Relaxed surfaces of AlMnReO7 (P-3)

Miller indices refer to the conventional cell with roughly a = 4.8 Å, c = 11.3 Å. A slab's termination, or an adsorbate's site, needn't be the most stable one. Unless it was free, the lattice is the bulk crystal's, which may come from another functional.

A (0001) slab (2 Al, 2 Mn, 14 O and 2 Re atoms, net moment 6 μB), relaxed in r2SCAN+rVV10+U:
20
Lattice="4.8347 0 0 -2.4173 4.187 0 0 0 25.5503" pbc="T T F"
O 2.417 1.396 7.285
Re 2.417 1.396 8.975
O 1.461 0.057 9.54
O 4.055 1.237 9.54
O 1.736 2.893 9.54
Al 0 0 10.893
O 3.181 0.004 11.749
O 0.83 1.43 11.749
O 3.241 2.753 11.749
Mn 2.417 1.396 12.794
Mn 0 2.791 12.756
O -0.824 1.434 13.802
O 1.587 2.757 13.802
O -0.764 4.183 13.802
Al 0 0 14.657
O 0.681 1.294 16.01
O -1.637 2.95 16.01
O 0.956 4.13 16.01
Re 0 2.791 16.576
O 0 2.791 18.265

A (0001) slab (4 Al, 4 Mn, 28 O and 4 Re atoms, net moment 12 μB), relaxed in r2SCAN+rVV10+U with the first 22 atoms held:
40
Lattice="4.8347 0 0 -2.4173 4.187 0 0 0 36.7604" pbc="T T F"
Mn 2.417 1.396 12.792
Mn 0 2.791 12.758
O -0.825 1.433 13.802
O 1.589 2.756 13.802
O -0.763 4.185 13.802
Al 0 0 14.654
O 0.666 1.298 16.01
O -1.626 2.962 16.01
O 0.961 4.115 16.01
Re 0 2.791 16.592
O 0 2.791 18.29
O 2.417 1.396 18.47
Re 2.417 1.396 20.168
O 1.457 0.072 20.75
O 4.044 1.225 20.75
O 1.752 2.889 20.75
Al 0 0 22.106
O 3.181 0.002 22.959
O 0.828 1.431 22.959
O 3.243 2.754 22.959
Mn 2.417 1.396 24.002
Mn 0 2.791 23.968
O 2.417 1.396 7.285
Re 2.417 1.396 8.975
O 1.461 0.057 9.54
O 4.055 1.237 9.54
O 1.736 2.893 9.54
Al 0 0 10.893
O 3.181 0.004 11.749
O 0.83 1.43 11.749
O 3.241 2.753 11.749
O -0.824 1.434 25.012
O 1.587 2.757 25.012
O -0.764 4.183 25.012
Al 0 0 25.867
O 0.681 1.294 27.221
O -1.637 2.95 27.221
O 0.956 4.13 27.221
Re 0 2.791 27.786
O 0 2.791 29.475
